Relaxed structures: R-3m RbLaSe2(0001) on Pmn21 Cu3PSe4(010)

6 cells of RbLaSe2(0001) on 2 of Cu3PSe4(010), with [1-100] along [100]; the film is strained by −0.7% and −4.6% in the plane and +2.3% along its normal. The learned potential PET-MAD placed the film on the substrate, for up to three pairs of terminations. DFT then relaxed up to 6 Å on each side of the interface, with the rest of the substrate held and the rest of the film rigid, and the same atoms of each slab alone.

The interface (48 Cu, 18 La, 16 P, 18 Rb and 100 Se atoms), relaxed in r2SCAN+rVV10:
200
Lattice="0 7.6379 0 -12.713 0 0 0 0 64" pbc="T T F"
Se -7.018 2.011 6.631
Se -0.661 2.011 6.631
Se -7.027 5.642 6.639
Se -0.671 5.642 6.639
Se -10.398 3.816 7.532
Se -4.042 3.816 7.532
Cu -9.119 1.846 7.56
Cu -2.763 1.846 7.56
Cu -9.131 5.785 7.561
Cu -2.774 5.785 7.561
P -12.667 3.826 7.767
P -6.31 3.826 7.767
Cu -6.596 0.007 7.924
Cu -0.239 0.007 7.924
Se -10.415 -0.001 8.125
Se -4.058 -0.001 8.125
Cu -9.511 3.82 9.784
Cu -3.155 3.82 9.784
Se -7.106 3.821 9.904
Se -0.749 3.821 9.904
P -9.52 0.001 10.183
Se -7.252 0 10.218
P -3.164 0.001 10.183
Se -0.895 0 10.218
Cu -12.626 1.963 11.113
Cu -6.269 1.963 11.113
Cu -12.626 5.675 11.117
Cu -6.27 5.675 11.117
Se -10.257 1.857 11.206
Se -3.9 1.857 11.206
Se -10.257 5.781 11.206
Se -3.9 5.781 11.206
Se -7.079 1.962 13.364
Se -0.722 1.962 13.364
Se -7.079 5.676 13.364
Se -0.722 5.676 13.364
Cu -9.443 1.874 13.463
Cu -3.087 1.874 13.463
Cu -9.443 5.764 13.463
Cu -3.087 5.764 13.463
Se -10.425 3.819 14.409
Se -4.069 3.819 14.409
P -12.692 3.819 14.454
P -6.335 3.819 14.454
Cu -12.712 0 14.588
Se -10.313 0 14.647
Cu -6.355 0 14.588
Se -3.957 0 14.647
Cu -9.533 3.819 16.621
Se -7.135 3.819 16.562
Cu -3.177 3.819 16.621
Se -0.778 3.819 16.562
P -9.513 0 16.755
Se -7.247 0 16.8
P -3.157 0 16.755
Se -0.891 0 16.8
Cu -12.622 1.945 17.745
Cu -6.265 1.945 17.745
Cu -12.622 5.693 17.745
Cu -6.265 5.693 17.745
Se -10.257 1.857 17.845
Se -3.9 1.857 17.845
Se -10.257 5.781 17.845
Se -3.9 5.781 17.845
Se -7.079 1.962 20.003
Se -0.722 1.962 20.003
Se -7.079 5.676 20.003
Se -0.722 5.676 20.003
Cu -9.443 1.874 20.102
Cu -3.087 1.874 20.102
Cu -9.443 5.764 20.102
Cu -3.087 5.764 20.102
Se -10.425 3.819 21.048
Se -4.069 3.819 21.048
P -12.692 3.819 21.093
P -6.335 3.819 21.093
Cu -12.712 0 21.227
Cu -6.355 0 21.227
Se -10.313 0 21.286
Se -3.957 0 21.286
Se -7.135 3.819 23.201
Se -0.778 3.819 23.201
Cu -9.533 3.819 23.26
Cu -3.177 3.819 23.26
P -9.513 0 23.393
Se -7.247 0 23.439
P -3.157 0 23.393
Se -0.891 0 23.439
Cu -12.622 1.945 24.384
Cu -6.265 1.945 24.384
Cu -12.622 5.693 24.384
Cu -6.265 5.693 24.384
Se -10.257 1.857 24.484
Se -3.9 1.857 24.484
Se -10.257 5.781 24.484
Se -3.9 5.781 24.484
Se -0.713 1.91 26.648
Se -0.712 5.738 26.648
Cu -9.412 1.866 26.726
Se -7.053 1.901 26.654
Cu -3.077 1.874 26.737
Se -7.053 5.74 26.655
Cu -9.412 5.775 26.727
Cu -3.074 5.763 26.735
Se -10.408 3.821 27.611
P -12.704 3.824 27.678
P -6.331 3.821 27.673
Se -4.041 3.82 27.692
Se -10.295 0.002 27.884
Se -3.932 7.636 27.924
Cu -12.686 0.006 28.024
Cu -6.314 0.002 28.053
Cu -9.601 3.836 29.846
Se -7.181 3.809 29.773
Se -0.889 3.828 29.769
P -9.527 0.003 30.018
Cu -3.349 3.858 29.988
P -3.168 0.019 30.07
Se -0.867 0.011 30.266
Cu -5.971 1.903 30.335
Cu -12.344 1.964 30.343
Cu -12.349 5.692 30.349
Se -7.23 7.601 30.28
Cu -5.925 5.665 30.383
Se -10.185 1.885 31.119
Se -10.194 5.774 31.132
Se -3.843 1.857 31.232
Se -3.815 5.828 31.278
Rb -5.979 0.122 33.799
Rb -1.719 0.135 33.822
Rb -10.214 0.063 33.983
Se -3.854 1.427 35.941
Se -12.333 1.422 35.983
Se -8.081 1.416 35.984
Se -10.21 5.236 36.034
Se -5.977 5.278 35.961
Se -1.724 5.281 35.968
La -10.207 2.744 37.626
La -5.965 2.766 37.58
La -1.74 2.768 37.582
La -3.853 6.554 37.629
La -12.336 6.542 37.673
La -8.08 6.54 37.668
Se -10.207 0.23 39.334
Se -5.96 0.252 39.312
Se -1.745 0.253 39.312
Se -12.338 4.019 39.318
Se -8.078 4.02 39.318
Se -3.853 4.039 39.297
Rb -12.327 1.54 41.663
Rb -8.09 1.54 41.663
Rb -3.852 1.54 41.663
Rb -10.208 5.358 41.663
Rb -5.971 5.358 41.663
Rb -1.733 5.358 41.663
Se -10.209 2.799 44.026
Se -5.971 2.799 44.026
Se -1.734 2.799 44.026
Se -12.328 6.618 44.026
Se -8.09 6.618 44.026
Se -3.852 6.618 44.026
La -10.209 0.267 45.697
La -5.972 0.267 45.697
La -1.734 0.267 45.697
La -12.328 4.086 45.697
La -8.091 4.086 45.697
La -3.853 4.086 45.697
Se -12.328 1.554 47.367
Se -8.09 1.554 47.367
Se -3.852 1.554 47.367
Se -10.209 5.373 47.367
Se -5.971 5.373 47.367
Se -1.733 5.373 47.367
Rb -10.208 2.812 49.73
Rb -5.971 2.812 49.73
Rb -1.733 2.812 49.73
Rb -12.327 6.631 49.73
Rb -8.09 6.631 49.73
Rb -3.852 6.631 49.73
Se -10.209 0.253 52.093
Se -5.971 0.253 52.093
Se -1.734 0.253 52.093
Se -12.328 4.072 52.093
Se -8.09 4.072 52.093
Se -3.852 4.072 52.093
La -12.331 1.575 53.74
La -8.093 1.575 53.74
La -3.856 1.575 53.74
La -10.212 5.35 53.779
La -5.974 5.35 53.779
La -1.737 5.35 53.779
Se -10.21 2.853 55.401
Se -5.973 2.853 55.401
Se -1.735 2.853 55.401
Se -12.33 6.677 55.431
Se -8.093 6.677 55.431
Se -3.855 6.677 55.431
Rb -10.212 0.373 57.472
Rb -5.974 0.373 57.472
Rb -1.737 0.373 57.472

The strained slab of R-3m RbLaSe2(0001) alone (18 La, 18 Rb and 36 Se atoms), relaxed in r2SCAN+rVV10:
72
Lattice="0 7.6379 0 -12.713 0 0 0 0 38.4" pbc="T T F"
Rb -10.211 0.098 7.444
Rb -5.974 0.098 7.444
Rb -1.738 0.098 7.444
Se -12.331 1.433 9.44
Se -8.093 1.433 9.441
Se -3.856 1.433 9.441
Se -10.212 5.277 9.487
Se -5.974 5.277 9.487
Se -1.737 5.277 9.487
La -10.212 2.774 11.099
La -5.975 2.774 11.1
La -1.737 2.774 11.1
La -12.331 6.552 11.17
La -8.093 6.552 11.171
La -3.855 6.552 11.171
Se -10.212 0.264 12.806
Se -5.974 0.264 12.806
Se -1.736 0.264 12.806
Se -12.331 4.029 12.801
Se -8.094 4.029 12.801
Se -3.856 4.029 12.801
Rb -12.331 1.545 15.152
Rb -8.093 1.545 15.152
Rb -3.856 1.545 15.152
Rb -10.212 5.364 15.152
Rb -5.974 5.364 15.152
Rb -1.737 5.364 15.152
Se -10.213 2.805 17.514
Se -5.975 2.805 17.514
Se -1.737 2.805 17.514
Se -12.331 6.624 17.514
Se -8.094 6.624 17.514
Se -3.856 6.624 17.514
La -10.213 0.273 19.185
La -5.975 0.273 19.185
La -1.738 0.273 19.185
La -12.332 4.091 19.185
La -8.094 4.091 19.185
La -3.856 4.091 19.185
Se -12.331 1.559 20.856
Se -8.093 1.559 20.856
Se -3.856 1.559 20.856
Se -10.212 5.378 20.856
Se -5.975 5.378 20.856
Se -1.737 5.378 20.856
Rb -10.212 2.818 23.219
Rb -5.974 2.818 23.219
Rb -1.737 2.818 23.219
Rb -12.331 6.637 23.219
Rb -8.093 6.637 23.219
Rb -3.856 6.637 23.219
Se -10.213 0.259 25.581
Se -5.975 0.259 25.581
Se -1.737 0.259 25.581
Se -12.331 4.078 25.581
Se -8.094 4.078 25.581
Se -3.856 4.078 25.581
La -12.335 1.581 27.228
La -8.097 1.581 27.228
La -3.859 1.581 27.228
La -10.216 5.356 27.268
La -5.978 5.356 27.268
La -1.74 5.356 27.268
Se -10.214 2.859 28.889
Se -5.976 2.859 28.889
Se -1.739 2.859 28.889
Se -12.334 6.683 28.919
Se -8.096 6.683 28.919
Se -3.859 6.683 28.919
Rb -10.215 0.379 30.96
Rb -5.978 0.379 30.96
Rb -1.74 0.379 30.96
